Relaxed surfaces of Sb2Se2Te (R3m)

Miller indices refer to the conventional cell with roughly a = 4.1 Å, c = 30.0 Å. A slab's termination, or an adsorbate's site, needn't be the most stable one. Unless it was free, the lattice is the bulk crystal's, which may come from another functional.

A (0001) slab (4 Sb, 4 Se and 2 Te atoms), relaxed in r2SCAN with the first 4 atoms held:
10
Lattice="4.1351 0 0 -2.0676 3.5811 0 0 0 31.4141" pbc="T T F"
Sb 0 0 12.321
Te 2.068 1.194 14.083
Se 0 2.387 17.331
Sb 0 0 18.824
Se 0 0 7.163
Sb 2.068 1.194 8.642
Se 0 2.387 10.491
Se 2.068 1.194 20.667
Sb 0 2.387 22.503
Te 0 0 24.267

A (11-20) slab (12 Sb, 12 Se and 6 Te atoms), relaxed in r2SCAN with the first 10 atoms held:
30
Lattice="7.1622 0 0 2.3874 10.1908 0 0 0 24.6178" pbc="T T F"
Sb 4.775 1.854 11.275
Te 2.387 3.617 11.275
Se 7.162 6.864 11.275
Sb 4.775 8.358 11.275
Se 2.387 10.186 11.275
Sb 1.194 1.854 13.343
Te 5.969 3.617 13.343
Se 3.581 6.864 13.343
Sb 8.356 8.358 13.343
Se 5.969 10.186 13.343
Te 2.224 3.325 6.862
Sb 4.558 1.763 7.002
Se 2.489 10.1 7.132
Se 7.394 6.8 7.195
Sb 5.22 8.151 7.159
Se 6.099 10.137 8.779
Sb 1.056 1.729 8.914
Te 5.843 3.437 8.934
Sb 8.671 8.402 8.926
Se 3.854 6.853 9.014
Se 7.435 6.853 15.603
Sb 4.637 1.729 15.704
Te 2.262 3.437 15.684
Sb 5.09 8.402 15.692
Se 2.518 10.137 15.839
Se 3.813 6.8 17.423
Sb 8.801 8.151 17.458
Se 6.07 10.1 17.486
Sb 0.977 1.763 17.616
Te 5.806 3.325 17.756

A (0 1 -1 11) slab (12 Sb, 12 Se and 6 Te atoms), relaxed in r2SCAN with the first 13 atoms held:
30
Lattice="4.1351 0 0 2.0676 16.6214 0 0 0 27.8159" pbc="T T F"
Se 2.068 15.172 11.531
Te 2.068 9.409 11.893
Sb 2.068 0.409 11.979
Se 4.135 2.473 12.692
Sb 2.068 4.556 13.428
Se 4.135 12.343 13.727
Te 4.135 6.58 14.089
Sb 2.068 14.201 14.175
Se 4.135 16.265 14.887
Sb 4.135 1.727 15.624
Se 2.068 9.514 15.923
Te 2.068 3.75 16.285
Sb 4.135 11.372 16.371
Se 4.135 4.082 7.222
Sb 2.068 6.064 7.786
Se 4.135 7.989 8.349
Sb 2.068 10.564 9.24
Se 2.068 1.227 9.286
Sb 4.135 3.078 9.633
Te 4.135 12.439 9.721
Se 2.068 5.286 10.319
Sb 4.135 7.422 11.084
Se 2.068 13.428 17.273
Se 4.135 6.747 17.825
Sb 4.135 15.667 18.016
Sb 2.068 8.361 18.338
Te 4.135 1.059 18.554
Se 4.135 10.655 19.152
Sb 2.068 12.518 19.774
Te 4.135 14.649 20.639

A (01-18) slab (12 Sb, 12 Se and 6 Te atoms), relaxed in r2SCAN with the first 10 atoms held:
30
Lattice="4.1351 0 0 0 13.966 0 0 0 28.6091" pbc="T T F"
Se 0 0.111 12.366
Sb 2.068 2.017 12.516
Se 0 4.168 12.895
Sb 2.068 6.34 13.296
Te 0 8.443 13.63
Se 2.068 11.629 14.979
Sb 0 13.535 15.129
Se 2.068 1.719 15.509
Sb 0 3.892 15.909
Te 2.068 5.994 16.243
Se 0 4.771 7.218
Sb 2.068 6.796 7.424
Se 0 8.821 7.667
Sb 2.068 11.541 7.96
Te 0 13.466 8.183
Se 2.068 2.355 9.726
Sb 0 4.243 9.789
Se 2.068 6.5 10.04
Sb 0 8.767 10.408
Te 2.068 10.868 10.752
Se 0 9.074 17.693
Sb 2.068 10.982 17.971
Se 0 13.162 18.412
Sb 2.068 1.565 18.637
Te 0 3.623 18.909
Se 2.068 6.605 19.954
Sb 0 8.283 20.226
Se 2.068 10.73 20.684
Sb 0 12.775 21.015
Te 2.068 1.002 21.441
